Relaxed structures: Pm-3m Sc3InN(100) on Fm-3m ZrC(100)

5 cells of Sc3InN(100) on 9 of ZrC(100), with [02-1] along [011]; the film is strained by +0.2% and +0.2% in the plane and +0.1% along its normal. The learned potential PET-MAD placed the film on the substrate, for up to three pairs of terminations. DFT then relaxed up to 6 Å on each side of the interface, with the rest of the substrate held and the rest of the film rigid, and the same atoms of each slab alone.

The interface (45 C, 15 In, 15 N, 45 Sc and 45 Zr atoms), relaxed in r2SCAN+rVV10:
165
Lattice="9.9815 0 0 0 9.9815 0 0 0 36" pbc="T T F"
C 1.662 1.66 6.503
C 4.989 1.66 6.503
C 8.316 1.66 6.503
C 1.662 4.987 6.503
C 4.989 4.987 6.503
C 8.316 4.987 6.503
C 1.662 8.315 6.503
C 4.989 8.315 6.503
C 8.316 8.315 6.503
Zr 3.324 -0.001 6.579
Zr 6.652 -0.001 6.579
Zr 9.979 -0.001 6.579
Zr 3.324 3.326 6.579
Zr 6.652 3.326 6.579
Zr 9.979 3.326 6.579
Zr 3.324 6.653 6.579
Zr 6.652 6.653 6.579
Zr 9.979 6.653 6.579
C 3.324 3.325 8.833
C 6.651 3.325 8.833
C 9.978 3.325 8.833
C 3.324 6.652 8.833
C 6.651 6.652 8.833
C 9.978 6.652 8.833
C 3.324 9.98 8.833
C 6.651 9.98 8.833
C 9.978 9.98 8.833
Zr 1.662 1.665 8.871
Zr 4.989 1.665 8.871
Zr 8.316 1.665 8.871
Zr 1.662 4.992 8.871
Zr 4.989 4.992 8.871
Zr 8.316 4.992 8.871
Zr 1.662 8.319 8.871
Zr 4.989 8.319 8.871
Zr 8.316 8.319 8.871
Zr 0 0 11.192
Zr 3.327 0 11.192
Zr 6.654 0 11.192
C 1.664 1.664 11.192
C 4.991 1.664 11.192
C 8.318 1.664 11.192
Zr 0 3.327 11.192
Zr 3.327 3.327 11.192
Zr 6.654 3.327 11.192
C 1.664 4.991 11.192
C 4.991 4.991 11.192
C 8.318 4.991 11.192
Zr 0 6.654 11.192
Zr 3.327 6.654 11.192
Zr 6.654 6.654 11.192
C 1.664 8.318 11.192
C 4.991 8.318 11.192
C 8.318 8.318 11.192
Zr 4.984 1.66 13.43
Zr 1.675 1.652 13.53
Zr 8.307 1.686 13.509
Zr 1.642 4.989 13.522
Zr 4.966 4.97 13.51
Zr 8.324 5.022 13.512
Zr 1.671 8.298 13.531
Zr 5.001 8.315 13.525
Zr 8.347 8.313 13.522
C 0.017 0.004 13.573
C 3.354 0.002 13.616
C 6.648 0.023 13.598
C 3.33 3.292 13.609
C 6.62 3.328 13.579
C 9.963 3.332 13.555
C 3.331 6.63 13.558
C 0.006 6.66 13.557
C 6.66 6.664 13.576
Zr 0.041 0.004 15.764
Zr 6.752 0.021 15.801
Zr 6.619 3.425 15.791
Zr 9.896 3.371 15.764
Zr 3.314 6.566 15.769
Zr 6.684 6.699 15.775
Zr 3.175 3.272 15.876
C 1.636 4.947 15.935
C 8.283 5.028 15.945
Zr 0.034 6.675 15.889
C 1.73 8.307 15.936
C 8.357 8.383 15.945
Zr 3.372 9.843 15.864
C 1.612 1.63 16.025
C 8.297 1.753 15.95
C 5.044 8.257 15.972
C 4.933 4.97 16.074
C 5.057 1.64 16.886
Sc 0.715 1.864 18.22
Sc 7.586 2.36 18.24
Sc 1.519 4.952 18.225
Sc 8.307 5.368 18.221
Sc 4.896 7.129 18.228
Sc 1.915 8.103 18.236
Sc 8.752 8.52 18.22
Sc 4.647 3.848 18.278
N 0.142 6.72 18.385
Sc 3.414 1.105 18.526
N 2.514 3.04 18.56
N 6.615 4.236 18.644
N 3.912 8.963 18.636
Sc 5.895 9.857 18.557
N 7.9 0.38 18.683
Sc 0.191 6.738 20.59
Sc 8.245 0.659 20.706
Sc 2.33 2.906 20.7
In 9.322 3.673 20.681
Sc 6.349 4.676 20.668
In 3.295 5.814 20.673
In 7.129 7.667 20.685
Sc 4.104 8.783 20.743
In 1.196 9.808 20.698
In 5.258 1.769 20.824
Sc 3.243 0.759 22.921
N 8.233 0.759 22.921
Sc 0.248 1.757 22.921
N 2.244 2.755 22.921
Sc 7.235 2.755 22.921
Sc 4.241 3.754 22.921
Sc 1.246 4.752 22.921
N 6.237 4.752 22.921
Sc 8.233 5.75 22.921
N 0.248 6.748 22.921
Sc 5.239 6.748 22.921
Sc 2.244 7.746 22.921
N 4.241 8.744 22.921
Sc 9.232 8.744 22.921
Sc 6.237 9.742 22.921
Sc 8.235 0.76 25.14
In 5.242 1.756 25.102
Sc 2.246 2.757 25.14
In 9.234 3.752 25.102
Sc 6.239 4.753 25.14
In 3.245 5.748 25.102
Sc 0.25 6.749 25.14
In 7.238 7.745 25.102
Sc 4.243 8.745 25.14
In 1.249 9.741 25.102
N 8.233 0.755 27.348
N 2.244 2.751 27.348
N 6.237 4.748 27.348
N 0.248 6.744 27.348
N 4.24 8.74 27.348
Sc 3.245 0.757 27.36
Sc 0.249 1.755 27.362
Sc 7.238 2.753 27.36
Sc 4.242 3.751 27.362
Sc 1.249 4.75 27.36
Sc 8.235 5.748 27.362
Sc 5.241 6.746 27.36
Sc 2.246 7.744 27.362
Sc 9.234 8.742 27.36
Sc 6.238 9.74 27.362
In 5.24 1.755 29.435
In 9.232 3.751 29.435
In 3.243 5.747 29.435
In 7.236 7.744 29.435
In 1.247 9.74 29.435
Sc 8.234 0.759 29.524
Sc 2.245 2.756 29.524
Sc 6.237 4.752 29.524
Sc 0.249 6.748 29.524
Sc 4.241 8.745 29.524

The strained slab of Pm-3m Sc3InN(100) alone (15 In, 15 N and 45 Sc atoms), relaxed in r2SCAN+rVV10:
75
Lattice="9.9815 0 0 0 9.9815 0 0 0 25.6" pbc="T T F"
Sc 3.248 0.748 7.247
Sc 0.258 1.741 7.25
Sc 7.242 2.744 7.248
Sc 4.251 3.74 7.25
Sc 1.252 4.739 7.248
Sc 5.247 6.736 7.249
Sc 2.255 7.729 7.249
N 8.245 0.739 7.35
N 6.249 4.734 7.349
Sc 8.245 5.735 7.25
N 0.26 6.729 7.35
Sc 9.238 8.733 7.251
Sc 6.247 9.726 7.252
N 2.256 2.737 7.35
N 4.251 8.726 7.351
Sc 8.245 0.75 9.534
In 5.254 1.745 9.503
Sc 2.257 2.746 9.533
In 9.246 3.741 9.503
Sc 6.249 4.742 9.534
In 3.258 5.738 9.504
Sc 0.261 6.739 9.534
In 7.25 7.734 9.504
Sc 4.252 8.736 9.533
In 1.261 9.731 9.504
Sc 3.254 0.749 11.751
N 8.245 0.749 11.751
Sc 0.259 1.747 11.751
N 2.256 2.745 11.751
Sc 7.247 2.745 11.751
Sc 4.252 3.743 11.751
Sc 1.258 4.742 11.751
N 6.248 4.742 11.751
Sc 8.245 5.74 11.751
N 0.259 6.738 11.751
Sc 5.25 6.738 11.751
Sc 2.256 7.736 11.751
N 4.252 8.734 11.751
Sc 9.243 8.734 11.751
Sc 6.248 9.732 11.751
In 5.253 1.745 13.932
In 9.245 3.742 13.932
In 3.256 5.738 13.932
In 7.249 7.734 13.932
In 1.26 9.731 13.932
Sc 8.246 0.75 13.969
Sc 2.257 2.746 13.969
Sc 6.25 4.743 13.969
Sc 0.261 6.739 13.969
Sc 4.254 8.735 13.969
Sc 3.256 0.747 16.189
N 8.244 0.745 16.177
Sc 0.261 1.745 16.191
N 2.255 2.741 16.177
Sc 7.249 2.743 16.189
Sc 4.253 3.741 16.191
Sc 1.26 4.739 16.189
N 6.248 4.737 16.177
Sc 8.246 5.737 16.191
N 0.259 6.734 16.177
Sc 5.253 6.736 16.189
Sc 2.257 7.734 16.191
N 4.252 8.73 16.177
Sc 9.245 8.732 16.189
Sc 6.249 9.73 16.191
In 5.251 1.745 18.264
In 9.243 3.741 18.264
In 3.255 5.737 18.264
In 7.247 7.734 18.264
In 1.258 9.73 18.264
Sc 8.245 0.749 18.353
Sc 2.256 2.745 18.353
Sc 6.249 4.742 18.353
Sc 0.26 6.738 18.353
Sc 4.252 8.734 18.353

The interface (45 C, 15 In, 15 N, 45 Sc and 45 Zr atoms), relaxed in r2SCAN+rVV10:
165
Lattice="9.9815 0 0 0 9.9815 0 0 0 36" pbc="T T F"
C 1.662 1.66 6.527
C 4.989 1.66 6.527
C 8.316 1.66 6.527
C 1.662 4.987 6.527
C 4.989 4.987 6.527
C 8.316 4.987 6.527
C 1.662 8.315 6.527
C 4.989 8.315 6.527
C 8.316 8.315 6.527
Zr 3.324 -0.001 6.603
Zr 6.652 -0.001 6.603
Zr 9.979 -0.001 6.603
Zr 3.324 3.326 6.603
Zr 6.652 3.326 6.603
Zr 9.979 3.326 6.603
Zr 3.324 6.653 6.603
Zr 6.652 6.653 6.603
Zr 9.979 6.653 6.603
Zr 1.662 1.665 8.895
Zr 4.989 1.665 8.895
Zr 8.316 1.665 8.895
C 3.324 3.325 8.857
C 6.651 3.325 8.857
C 9.978 3.325 8.857
Zr 1.662 4.992 8.895
Zr 4.989 4.992 8.895
Zr 8.316 4.992 8.895
C 3.324 6.652 8.857
C 6.651 6.652 8.857
C 9.978 6.652 8.857
Zr 1.662 8.319 8.895
Zr 4.989 8.319 8.895
Zr 8.316 8.319 8.895
C 3.324 9.98 8.857
C 6.651 9.98 8.857
C 9.978 9.98 8.857
Zr 0 0 11.216
Zr 3.327 0 11.216
Zr 6.654 0 11.216
C 1.664 1.664 11.216
C 4.991 1.664 11.216
C 8.318 1.664 11.216
Zr 0 3.327 11.216
Zr 3.327 3.327 11.216
Zr 6.654 3.327 11.216
C 1.664 4.991 11.216
C 4.991 4.991 11.216
C 8.318 4.991 11.216
Zr 0 6.654 11.216
Zr 3.327 6.654 11.216
Zr 6.654 6.654 11.216
C 1.664 8.318 11.216
C 4.991 8.318 11.216
C 8.318 8.318 11.216
Zr 1.649 1.678 13.536
Zr 1.664 4.991 13.533
Zr 4.976 4.976 13.536
Zr 8.333 5.005 13.536
Zr 1.678 8.303 13.536
C 6.654 0 13.63
C 9.98 0.024 13.592
Zr 4.983 1.646 13.55
Zr 8.3 1.671 13.55
C 3.318 3.325 13.595
C 6.631 3.325 13.592
C 9.979 3.337 13.595
C 3.33 6.644 13.595
C 0.01 6.657 13.595
C 6.678 6.656 13.592
Zr 5.009 8.31 13.55
Zr 8.326 8.336 13.55
C 3.329 9.958 13.592
Zr 0.017 0.059 15.787
Zr 3.285 3.28 15.838
Zr 6.596 3.344 15.787
Zr 9.935 3.369 15.838
Zr 3.374 6.612 15.839
Zr 6.714 6.638 15.786
Zr 0.043 6.701 15.838
Zr 3.311 9.922 15.787
Zr 6.654 0 15.917
C 1.649 1.653 15.919
C 5.001 4.976 15.92
C 8.308 5.006 15.919
C 1.679 8.328 15.92
C 4.902 1.614 16.017
C 8.269 1.753 16.017
C 1.664 4.99 16.014
C 5.041 8.228 16.017
C 8.408 8.367 16.017
Sc 1.664 4.99 18.247
Sc 4.149 1.275 18.313
In 0.975 1.837 18.309
Sc 7.931 2.505 18.313
In 4.817 4.299 18.31
In 8.493 5.679 18.309
Sc 5.38 7.472 18.314
In 2.355 8.142 18.31
Sc 9.162 8.705 18.313
In 6.655 9.98 18.901
Sc 2.763 3.033 20.49
Sc 9.689 3.891 20.49
N 1.664 4.989 20.505
Sc 6.655 4.989 20.501
Sc 3.621 6.088 20.49
Sc 0.566 6.946 20.49
Sc 1.665 9.98 20.502
N 3.701 1.05 20.631
N 7.707 2.953 20.631
N 5.604 7.025 20.631
N 9.61 8.929 20.631
Sc 8.698 0.935 20.735
Sc 5.719 2.041 20.735
Sc 7.591 7.938 20.735
Sc 4.613 9.044 20.735
Sc 3.63 1.026 22.821
In 0.7 2.001 22.808
Sc 7.683 3.024 22.821
In 4.653 4.025 22.808
Sc 1.665 4.989 22.765
In 8.657 5.954 22.808
Sc 5.628 6.955 22.821
In 2.629 7.978 22.808
Sc 9.681 8.953 22.821
In 6.655 9.98 22.887
N 3.661 0.997 25.034
Sc 8.652 0.997 25.034
Sc 5.657 1.995 25.034
Sc 2.663 2.993 25.034
N 7.654 2.993 25.034
Sc 9.65 3.991 25.034
N 1.665 4.989 25.034
Sc 6.655 4.989 25.034
Sc 3.661 5.988 25.034
Sc 0.667 6.986 25.034
N 5.657 6.986 25.034
Sc 7.654 7.984 25.034
Sc 4.659 8.982 25.034
N 9.65 8.982 25.034
Sc 1.665 9.98 25.034
Sc 3.662 0.998 27.251
In 0.671 1.994 27.277
Sc 7.655 2.994 27.251
In 4.664 3.99 27.277
Sc 1.666 4.991 27.251
In 8.656 5.986 27.277
Sc 5.659 6.987 27.251
In 2.667 7.982 27.277
Sc 9.651 8.983 27.251
In 6.66 9.979 27.277
N 3.661 0.991 29.434
N 7.653 2.988 29.434
N 1.665 4.984 29.434
N 5.657 6.98 29.434
N 9.65 8.976 29.434
Sc 8.648 0.993 29.535
Sc 5.656 1.99 29.535
Sc 2.659 2.99 29.535
Sc 9.649 3.986 29.535
Sc 6.652 4.986 29.535
Sc 3.66 5.982 29.535
Sc 0.663 6.982 29.535
Sc 7.652 7.978 29.535
Sc 4.656 8.979 29.535
Sc 1.663 9.975 29.535

The strained slab of Pm-3m Sc3InN(100) alone (15 In, 15 N and 45 Sc atoms), relaxed in r2SCAN+rVV10:
75
Lattice="9.9815 0 0 0 9.9815 0 0 0 25.6" pbc="T T F"
Sc 3.662 0.997 7.211
Sc 7.654 2.993 7.212
Sc 1.665 4.989 7.211
Sc 5.658 6.986 7.211
Sc 9.651 8.982 7.211
In 6.656 -0.001 7.318
In 0.667 1.995 7.318
In 4.66 3.992 7.318
In 8.652 5.988 7.318
In 2.664 7.984 7.318
Sc 1.665 -0.001 9.391
N 3.662 0.997 9.409
Sc 8.652 0.997 9.391
Sc 5.658 1.996 9.391
Sc 2.663 2.994 9.391
N 7.654 2.994 9.409
Sc 9.65 3.992 9.391
N 1.665 4.99 9.409
Sc 6.656 4.99 9.391
Sc 3.662 5.988 9.391
Sc 0.667 6.986 9.391
N 5.658 6.986 9.409
Sc 7.654 7.984 9.391
Sc 4.66 8.983 9.391
N 9.65 8.982 9.409
In 6.656 -0.001 11.646
Sc 3.661 0.998 11.625
In 0.667 1.996 11.646
Sc 7.654 2.994 11.625
In 4.659 3.992 11.646
Sc 1.665 4.99 11.625
In 8.652 5.988 11.645
Sc 5.658 6.987 11.625
In 2.663 7.984 11.646
Sc 9.65 8.983 11.625
Sc 1.665 0 13.851
N 3.661 0.998 13.851
Sc 8.652 0.998 13.851
Sc 5.657 1.996 13.851
Sc 2.663 2.994 13.851
N 7.654 2.994 13.851
Sc 9.65 3.992 13.851
N 1.665 4.99 13.851
Sc 6.656 4.99 13.851
Sc 3.661 5.989 13.851
Sc 0.667 6.987 13.851
N 5.657 6.987 13.851
Sc 7.654 7.985 13.851
Sc 4.659 8.983 13.851
N 9.65 8.983 13.851
Sc 3.663 0.999 16.068
In 0.671 1.995 16.094
Sc 7.655 2.995 16.068
In 4.664 3.991 16.094
Sc 1.666 4.992 16.068
In 8.656 5.987 16.094
Sc 5.659 6.988 16.068
In 2.668 7.984 16.094
Sc 9.651 8.984 16.068
In 6.66 9.98 16.094
N 3.661 0.992 18.251
N 7.654 2.989 18.251
N 1.665 4.985 18.251
N 5.657 6.981 18.251
N 9.65 8.978 18.251
Sc 8.649 0.994 18.352
Sc 5.656 1.991 18.352
Sc 2.66 2.991 18.352
Sc 9.649 3.987 18.352
Sc 6.652 4.987 18.352
Sc 3.66 5.983 18.352
Sc 0.663 6.983 18.352
Sc 7.653 7.979 18.352
Sc 4.656 8.98 18.352
Sc 1.664 9.976 18.352
